Relaxed structures: amorphous Ge36Ga9As6Se49

A learned potential made each cell by melting and quenching, and DFT then relaxed it at 0 K.

A cell of the glass, with its volume free (As6Ga8Ge35Se48), relaxed in r2SCAN+rVV10:
97
Lattice="13.6394 0 0 0 13.6394 0 0 0 13.6394" pbc="T T T"
Ge 5.002 6.331 0.183
Se 10.325 10.248 0.26
Se 7.673 7.9 0.499
Ge 3.692 2.958 0.619
Se 1.544 11.006 0.631
Se 2.903 5.15 0.959
Se 4.417 8.614 1.066
Se 4.9 13.039 1.106
Ge 2.057 8.628 1.223
Se 9.011 0.06 1.515
Ge 10.879 1.746 1.454
As 6.041 2.605 1.501
Se 1.848 1.747 1.81
Ga 8.722 5.081 2.037
Se 6.299 4.967 2.237
Se 13.355 4.778 2.425
Se 12.819 12.261 2.575
Ge 3.193 13.465 2.747
Se 10.071 6.915 2.788
Ge 1.468 11.585 3.082
Se 8.902 10.275 3.424
Se 9.771 3.377 3.49
Ge 11.873 0.636 3.567
Ge 8.562 12.705 3.603
Ge 1.017 3.184 3.67
Ge 11.375 5.165 3.697
Ge 4.417 10.239 3.719
Ge 1.59 8.949 3.785
Se 12.804 8.521 3.868
Ge 6.112 12.277 4.103
Se 4.693 0.614 4.421
Se 5.753 8.405 4.622
Ge 11.645 10.839 4.699
Se 2.616 6.65 4.841
Se 13.504 1.619 5.073
Ge 2.75 4.229 5.144
Se 10.209 13.408 5.227
Se 7.038 2.839 5.3
Ge 7.636 9.584 5.333
Ge 7.638 5.419 5.868
Se 11.675 5.525 6.031
Se 3.392 11.377 5.963
Ge 12.767 7.744 6.239
Ga 4.882 3.33 6.323
Se 6.989 11.694 6.418
Se 13.423 11.477 6.501
Ge 9.1 2.506 6.749
Ge 10.901 9.403 6.735
Se 8.777 8.164 6.821
Ge 1.629 10.04 6.935
Ge 1.603 7.449 6.998
Se 1.558 3.649 7.164
Se 5.425 5.525 7.286
Ge 12.757 3.582 7.809
Ge 4.985 11.036 7.808
Se 8.917 4.765 8.039
Se 4.215 1.821 8.083
Se 5.016 8.671 8.24
Se 7.808 0.913 8.317
Se 11.368 13.116 8.586
Ge 10.664 10.76 8.842
Ge 2.171 5.43 9.04
Ge 6.756 4.747 9.193
Se 13.267 5.757 9.232
Se 8.368 10.921 9.294
Ge 6.088 2.346 9.404
Se 1.918 10.738 9.394
Se 0.375 1.685 9.513
Ge 9.631 0.459 9.833
Ge 3.84 12.474 9.752
Ga 3.613 9.117 10.119
Se 10.382 2.64 10.587
Ge 1.778 3.373 10.647
Se 9.637 7.623 10.71
Ge 7.56 9.15 10.806
Se 12.151 10.614 10.836
As 6.098 6.075 11.025
Se 2.74 7.179 11.314
Ge 12.09 5.268 11.392
As 5.699 1.22 11.545
Ga 12.57 1.775 11.455
Se 4.831 10.82 11.502
Se 8.806 13.134 11.808
Ge 3.396 1.975 11.969
Se 2.124 13.599 11.976
Ga 11.166 8.792 12.118
Ga 8.155 6.381 12.269
Ga 10.923 12.126 12.415
Se 0.111 3.68 12.5
As 1.145 8.521 12.504
As 6.664 3.143 12.752
Ge 9.119 2.332 12.946
Se 12.798 7.175 13.006
Ga 3.472 12.007 13.146
Se 12.448 0.141 13.209
As 7.926 10.089 13.229
Se 9.656 4.819 13.436

A cell of the glass, with its volume free (As6Ga10Ge36Se49), relaxed in r2SCAN+rVV10:
101
Lattice="13.8808 0 0 0 13.8808 0 0 0 13.8808" pbc="T T T"
Ge 5.777 2.716 0.172
Ga 4.281 10.381 0.187
Se 0.126 6.83 0.341
Se 7.556 4.233 0.46
Ge 10.59 8.501 0.764
Se 0.879 12.64 0.807
Se 8.28 8.344 0.86
As 6.865 0.62 0.968
Se 2.363 9.333 1.065
Se 11.153 4.355 1.184
As 3.679 3.633 1.294
Ge 4.786 13.292 1.439
Ge 11.956 6.553 1.549
Ge 9.386 12.176 1.519
Ge 2.393 0.363 1.558
Se 10.943 0.286 1.743
Ga 3.42 7.275 1.778
Se 11.484 10.537 1.812
Se 5.385 11.081 2.349
Ge 7.112 4.101 2.812
Se 5.588 7.489 2.751
Ge 13.629 13.317 2.951
Se 1.105 1.582 3.128
Ge 7.511 1.649 3.096
Ge 4.961 5.24 3.409
Ge 10.643 3.831 3.525
Se 2.039 6.297 3.52
Ge 9.936 1.317 3.673
As 8.829 5.401 3.883
Ge 12.428 6.962 3.943
As 0.67 8.191 4.034
Se 8.602 11.724 4.038
Ga 10.72 10.388 4.159
Se 1.953 12.068 4.404
Ga 4.071 10.98 4.493
Se 4.046 1.704 4.785
Se 12.511 4.726 4.763
Se 10.545 8.118 4.837
Ge 6.284 0.725 5.043
Ge 9.85 13.3 5.496
Se 11.852 11.938 5.583
Se 5.528 5.402 5.888
Se 3.925 8.962 5.947
Ge 5.623 12.297 5.94
Ga 2.547 13.805 5.922
Ga 7.9 4.664 5.993
Ge 1.596 8.253 6.33
Se 7.836 2.158 6.408
Se 1.891 4.334 6.361
Ga 4.205 3.508 6.463
Se 7.822 8.93 6.726
Se 0.462 0.732 6.79
Ge 7.335 11.189 7.332
Se 0.758 10.285 7.422
Se 4.016 12.953 7.665
Ga 0.87 2.743 7.939
Se 12.551 3.832 7.889
Se 9.128 5.404 7.896
Se 12.103 7.609 7.897
As 1.998 6.241 8
Ge 9.228 12.71 7.983
Ge 3.43 10.45 8.428
Ge 6.943 2.356 8.646
Se 4.588 2.579 8.586
Ge 12.827 12.935 8.592
Ge 13.478 5.898 8.739
Se 11.15 0.982 8.848
Ga 7.064 8.471 8.926
Ge 13.207 9.323 9.153
Se 11.214 10.822 9.23
Se 5.304 6.798 9.323
Se 6.131 10.705 9.408
Se 7.533 0.188 9.522
Ge 7.949 4.357 9.693
Se 1.664 2.939 10.233
Ge 11.92 3.119 10.268
Ge 4.155 8.704 10.512
Se 8.536 7.681 10.736
Ge 9.639 0.683 10.885
Se 2.126 7.326 10.927
Se 2.132 11.189 10.871
Ge 0.247 13.049 10.871
Se 12.75 5.715 10.994
Se 9.506 3.259 11.239
Ge 3.398 1.123 11.317
Ge 6.666 5.911 11.297
Ge 0.733 9.276 11.282
Ge 13.718 1.657 11.421
Ge 10.868 10.881 11.63
Se 5.388 2.587 11.714
Se 8.631 11.439 12.171
Ge 1.018 5.187 12.341
Se 11.42 8.645 12.373
Ga 7.819 9.174 12.524
Se 12.447 12.372 12.555
Se 5.419 8.644 12.777
Se 4.536 12.528 13.058
As 2.536 2.021 13.604
Se 0.222 2.675 13.634
Ge 13.793 9.344 13.686
Se 3.667 5.593 13.843

A cell of the glass, with its volume free (As6Ga8Ge35Se47), relaxed in r2SCAN+rVV10:
96
Lattice="13.6631 0 0 0 13.6631 0 0 0 13.6631" pbc="T T T"
Ge 6.566 1.324 0.243
Se 10.692 8.723 0.746
Se 3.879 12.371 0.844
Se 3.505 2.702 0.858
Se 7.236 7.476 0.974
Se 12.465 1.227 1.086
Se 7.77 11.149 1.315
Se 10.964 4.836 1.374
Se 8.6 1.225 1.645
Se 1.151 5.495 1.567
Ge 10.745 13.062 1.634
Ge 4.725 0.916 1.898
Se 1.628 9.318 1.934
Ge 0.581 13.196 1.853
Ge 3.696 8.189 2.052
Se 12.7 11.322 2.409
Ge 7.063 9.248 2.594
Ge 1.323 3.108 2.704
Ga 12.712 5.688 2.775
Ge 2.783 6.154 3.26
Ge 8.834 6.464 3.603
Se 4.945 9.542 3.606
Se 12.211 7.895 3.681
Ge 7.933 0.66 3.916
Ge 5.957 3.428 4.118
Ga 0.763 8.917 4.11
Se 3.206 4.01 4.217
As 5.721 13.137 4.174
Se 6.377 5.991 4.334
Se 8.775 8.999 4.287
Se 13.063 4.076 4.491
Se 8.745 2.794 4.646
Se 0.114 0.488 4.679
Ge 2.058 12.65 4.676
Ge 12.406 12.052 4.852
Se 1.96 7.163 5.294
Se 9.169 12.702 5.387
Se 9.942 5.703 5.768
Se 0.735 10.647 5.818
Ge 6.887 11.741 5.922
Ge 12.032 7.105 6.042
Ge 5.167 0.61 6.348
Ge 7.102 9.267 6.276
Ge 0.304 5.422 6.422
Se 5.574 2.888 6.528
Ge 6.001 6.932 6.606
As 11.077 9.227 6.706
Se 2.912 13.595 6.943
Ga 9.153 2.499 7.027
Se 11.542 2.466 7.109
Ge 1.255 1.91 7.326
Ge 8.332 6.295 7.569
Ge 8.584 0.216 7.72
Se 3.627 5.312 7.765
As 6.355 12.918 8.048
Ge 9.662 8.308 8.439
Se 7.963 9.959 8.453
Ge 12.687 10.161 8.506
Se 4.007 9.061 8.612
Se 8.196 4.08 8.687
Se 11.655 5.565 8.84
Se 0.506 8.105 8.812
Ge 2.71 3.438 9.019
Ge 11.698 1.224 9.094
Se 0.29 0.503 9.163
As 10.156 12.959 9.328
Ge 4.173 6.851 9.461
Ge 12.47 7.285 10.203
Ga 10.062 4.518 10.285
Se 6.342 6.366 10.297
As 1.103 4.714 10.413
Se 10.892 9.104 10.399
Se 3.277 12.172 10.389
Se 4.495 2.574 10.554
Ge 3.668 9.891 10.848
Se 11.23 2.586 11.115
Ge 2.614 6.528 11.298
Ge 9.251 0.618 11.502
Ga 5.643 4.472 11.67
Se 9.167 6.127 11.887
As 5.774 9.499 11.951
Se 1.946 8.717 12.055
Se 6.637 13.384 12.081
Se 0.858 3.232 12.225
Ga 2.872 1.971 12.329
Ge 12.681 0.216 12.406
Se 13.027 6.556 12.403
Ge 2.663 13.141 12.477
Se 10.544 12.448 12.795
Se 7.305 3.473 13.077
Se 4.014 5.697 13.102
Se 0.634 12.016 13.102
Ge 8.668 9.309 13.196
Ga 5.864 11.492 13.346
Ge 10.895 6.564 13.441
Ga 4.981 7.929 13.619

A cell of the glass, with its volume free (As6Ga10Ge37Se51), relaxed in r2SCAN+rVV10:
104
Lattice="13.9537 0 0 0 13.9537 0 0 0 13.9537" pbc="T T T"
As 4.713 2.276 0.019
As 8.133 0.306 0.104
Ge 9.226 2.575 0.699
Ge 5.573 13.75 0.683
Ge 7.359 5.639 0.826
Ge 11.544 5.565 0.824
Se 1.075 6.725 0.809
Se 9.008 7.301 0.84
Ga 3.425 7.588 0.854
Ge 12.232 10.01 1.03
Se 2.626 13.451 1.137
Se 0.52 2.304 1.191
Ge 12.326 0.761 1.325
Se 6.485 10.843 1.318
Ge 8.831 10.96 1.417
Ge 12.778 7.629 1.67
Se 9.59 13.23 1.748
Ge 5.459 3.103 2.125
Se 3.494 4.329 2.611
Se 7.449 4.208 2.756
Se 10.678 4.708 2.866
Se 4.455 7.947 3.01
Se 12.127 11.363 3.005
Se 5.656 0.91 3.096
Ge 3.013 0.888 3.206
Se 8.955 9.379 3.325
Se 1.68 10.502 3.292
Ge 12.324 3.063 3.722
Se 12.733 7.59 4.038
Se 13.923 0.239 4.064
Ge 4.155 10.765 4.099
Ga 11.284 9.495 4.181
Ge 4.011 5.959 4.271
Se 7.735 12.806 4.687
Ge 1.186 12.312 4.802
Se 10.535 1.649 4.917
Se 3.388 13.119 5.135
Se 1.897 5.739 5.393
Ge 1.235 9.088 5.442
Ga 8.448 10.687 5.364
Se 5.877 5.765 5.688
Ge 12.025 13.592 5.675
Se 12.843 4.192 6.07
Se 3.736 9.343 6.137
Se 9.919 6.204 6.441
Se 10.724 10.226 6.421
Ge 0.819 2.585 6.511
Se 7.222 2.26 6.562
As 4.794 2.447 6.59
Se 0.284 11.218 6.661
Se 7.12 9.301 6.75
Ga 7.63 13.714 6.831
Ge 11.315 2.554 7.099
Ga 9.26 8.406 7.158
Se 13.11 0.957 7.66
Ge 4.844 4.761 7.66
Ge 2.515 5.864 7.707
Se 5.571 12.691 7.85
Ge 2.776 10.582 8.141
Se 9.565 13.677 8.172
Se 13.216 7.814 8.324
Ge 4.685 0.877 8.483
Se 1.118 4.092 8.661
Ge 9.61 5.824 8.736
Ge 1.629 8.113 8.667
Se 2.367 0.519 8.892
Ge 7.863 2.77 8.966
Ge 9.235 11.314 8.965
Se 7.256 5.131 9.112
Ge 10.364 2.328 9.54
Se 9.51 8.09 9.64
Se 4.739 9.615 9.763
Se 11.191 4.68 10.017
Ga 11.888 8.795 10.05
Se 11.532 11.283 10.17
Ga 5.59 11.835 10.212
As 6.055 1.7 10.335
As 4.629 3.696 10.308
Ge 2.25 2.674 10.557
Se 1.112 10.747 10.616
Ga 2.066 12.904 10.872
Se 2.325 7.168 10.962
Se 7.849 11.703 11.087
Ga 2.968 9.492 11.444
Ge 9.02 13.9 11.702
Se 4.259 13.028 11.814
Se 0.249 0.252 11.861
Se 0.075 4.291 11.851
Se 6.366 7.694 12.145
Se 12.331 7.926 12.279
Ga 0.409 6.622 12.357
Ge 10.821 12.209 12.397
Ge 5.429 4.104 12.617
Ge 10.137 6.233 12.712
Se 7.999 4.081 12.858
Ge 5.881 10.07 12.897
Se 11.332 2.066 13.153
Ge 2.16 1.349 13.462
As 10.194 10.076 13.532
Ge 12.923 12.963 13.492
Ge 5.225 6.332 13.667
Se 3.483 9.811 13.784
Ge 12.987 3.74 13.913
Se 0.152 10.942 13.896

A cell of the glass, with its volume free (As6Ga8Ge35Se47), relaxed in r2SCAN+rVV10:
96
Lattice="13.5662 0 0 0 13.5662 0 0 0 13.5662" pbc="T T T"
Se 7.477 9.294 0.014
As 11.48 8.412 0.074
Ge 11.88 12.16 0.171
Se 9.443 12.167 0.449
Ge 7.318 2.144 0.613
Ga 0.273 7.928 0.551
Ge 2.563 12.999 0.813
Se 1.547 9.871 0.858
Ge 6.4 13.273 1.129
Ge 6.134 4.393 1.263
Se 9.586 2.597 1.606
Se 4.262 1.097 1.736
Se 2.334 3.992 1.935
Se 4.774 10.887 1.903
Se 3.84 7.52 2.011
Se 7.846 5.949 2.117
Ge 13.219 10.883 2.089
Ge 11.202 4.996 2.156
Ge 6.923 9.781 2.289
Ge 4.238 5.231 2.571
Ge 8.764 11.463 2.642
Se 13.22 6.925 2.775
Se 1.342 12.604 2.929
Se 12.731 3.358 3.381
Ge 0.883 4.998 3.483
Ge 9.654 1.217 3.609
As 11.6 13.311 3.618
Se 7.683 13.415 3.646
Ga 7.228 7.822 3.728
Ga 3.124 11.051 3.691
As 10.65 11.07 4.11
Ga 4.149 1.119 4.185
Se 9.433 8.063 4.605
Ge 13.417 9.193 4.589
Se 6.146 2.254 4.825
Ge 4.216 5.495 5.026
Se 2.338 9.177 4.974
Ge 9.212 4.961 5.162
Se 2.161 1.982 5.301
Se 4.206 12.495 5.386
Se 5.509 7.564 5.481
Se 1.892 5.537 5.598
Se 9.832 2.486 5.695
Ge 12.194 0.358 5.928
Se 7.348 11.39 6.185
Ge 12.405 2.849 6.265
Ge 5.463 3.877 6.381
Se 0.227 12.136 6.369
Ge 2.198 13.461 6.368
Ge 9.742 10.979 6.476
Se 10.819 5.612 6.865
Se 13.108 8.382 6.878
Se 7.573 4.598 7.125
Ge 9.807 7.825 7.105
Ge 7.262 7.316 7.447
As 10.297 13.296 7.428
Ge 1.52 9.624 7.542
Ge 6.905 9.811 7.87
Se 2.842 0.059 8.633
Se 4.762 3.636 8.623
Se 4.771 10.516 8.734
Ge 12.657 2.161 8.848
Se 6.509 0.22 8.863
Ge 8.939 1.616 8.923
Se 2.426 7.39 8.873
Ge 2.822 2.389 9.091
Se 0.946 3.754 9.2
Ge 11.189 12.473 9.537
Se 6.168 6.869 9.567
Ge 4.405 8.43 9.782
As 10.816 10.018 9.812
Se 10.885 3.353 9.98
Se 12.322 6.584 10.064
Se 8.315 10.095 10.073
As 13.138 0.201 10.349
Ga 7.526 12.338 10.518
Ga 0.754 7.756 10.648
Se 0.429 10.124 10.824
Se 9.548 0.074 10.942
Ga 5.75 1.124 10.994
Se 3.531 2.068 11.404
Se 9.009 6.002 11.721
Ge 2.006 13.482 11.693
Se 7.384 2.71 11.83
Se 4.138 9.218 12.012
Ge 11.877 10.262 12.049
Ge 11.273 6.498 12.197
Se 5.724 12.554 12.154
Ge 10.648 2.865 12.435
Ge 12.229 0.798 12.588
Se 1.578 6.391 12.629
Se 5.511 5.569 12.684
Ge 3.795 7.227 13.228
Se 12.317 4.597 13.379
Ga 7.64 6.967 13.445
Se 0.916 1.335 13.501

A cell of the glass, with its volume free (As6Ga10Ge37Se51), relaxed in r2SCAN+rVV10:
104
Lattice="14.0051 0 0 0 14.0051 0 0 0 14.0051" pbc="T T T"
Ge 11.919 0.216 0.003
Ge 10.955 7.6 0.094
Ge 7.689 4.07 0.236
Se 13.503 5.316 0.253
Se 6.947 0.7 0.507
As 10.771 2.358 0.459
Se 2.459 7.838 0.598
Se 13.237 9.679 0.562
Ge 5.727 12.446 0.915
Se 9.457 5.683 1.006
Se 1.999 2.713 1.494
Se 9.604 9.262 1.575
Ge 9.023 1.215 1.673
Ge 7.815 7.521 1.845
Ge 1.124 9.4 1.923
As 13.232 0.211 2.128
Se 2.136 11.558 2.211
Ge 0.066 4.135 2.351
As 12.104 2.39 2.55
Se 5.064 5.053 2.832
Se 9.228 13.228 2.947
Se 7.971 2.872 3.128
Se 4.681 1.121 3.249
Ge 3.558 3.261 3.259
Se 4.45 8.972 3.415
Ge 11.541 13.217 3.605
Se 12.306 7.569 3.788
Ge 0.608 8.274 4.021
Ge 10.409 9.342 4.027
Se 12.289 10.988 3.955
Ga 3.959 6.748 4.096
Ge 6.824 9.111 4.099
Se 1.606 6.186 4.272
Se 6.815 11.553 4.484
Ge 2.504 11.651 4.568
Ge 6.975 0.988 4.947
Se 9.294 6.034 5.006
Ge 9.093 3.666 5.085
Se 1.367 13.618 5.2
Ga 3.34 0.981 5.288
Se 2.746 3.277 5.503
Se 12.957 4.247 5.533
Ge 4.798 11.891 5.606
Ga 11.607 6.24 5.734
As 1.309 9.851 5.768
Ge 11.291 0.279 5.899
Ge 11.203 2.742 5.974
Se 7.167 3.2 6.468
Se 4.512 6.757 6.541
Ge 6.335 8.498 6.558
Se 9.033 0.022 6.691
Se 4.99 13.979 6.784
Ga 3.075 8.661 7.008
Se 10.126 10.808 7.008
Se 4.861 10.323 7.469
Ge 0.089 11.002 7.682
Ge 12.705 13.218 7.693
Ga 11.998 9.692 7.935
Se 11.554 7.244 7.987
Se 0.231 1.14 8.1
Ge 9.121 6.383 8.188
Ge 8.474 1.844 8.336
Se 10.729 3.257 8.283
Se 0.393 5.073 8.311
As 7.47 8.235 8.707
As 8.356 10.563 8.652
Se 3.203 2.437 8.994
Ga 13.13 3.12 9.134
Se 2.996 12.479 9.343
Se 5.836 4.758 9.374
Se 2.533 8.406 9.37
Ga 1.902 0.657 9.892
Ge 1.292 10.699 10.011
Ge 11.789 13.062 10.024
Ge 1.143 6.43 10.091
Se 6.238 0.137 10.326
Se 11.956 10.556 10.422
Se 9.539 13.722 10.492
Ge 4.117 3.76 10.69
Ge 9.587 10.044 10.743
Se 9.558 6.083 10.759
Ge 6.294 10.56 11.009
Ga 7.418 4.989 11.118
Ge 4.716 12.504 11.189
Se 12.522 2.896 11.433
Se 13.455 7.444 11.366
Se 2.598 5.427 11.71
Ge 12.949 0.518 11.773
Se 8.457 2.958 11.942
Se 5.103 8.621 12.006
Se 1.248 0.337 12.138
Ga 6.508 1.547 12.213
Ge 9.307 8.056 12.161
Ge 9.293 12.01 12.163
Se 2.07 10.601 12.435
Se 4.492 2.729 12.754
Ga 0.738 8.666 12.978
Se 6.173 5.714 13.054
Ge 0.834 3.677 13.16
Se 7.246 11.228 13.232
Ge 7.102 7.957 13.341
Se 4.005 13.241 13.366
Ge 3.979 9.856 13.929
Se 10.855 12.093 13.909
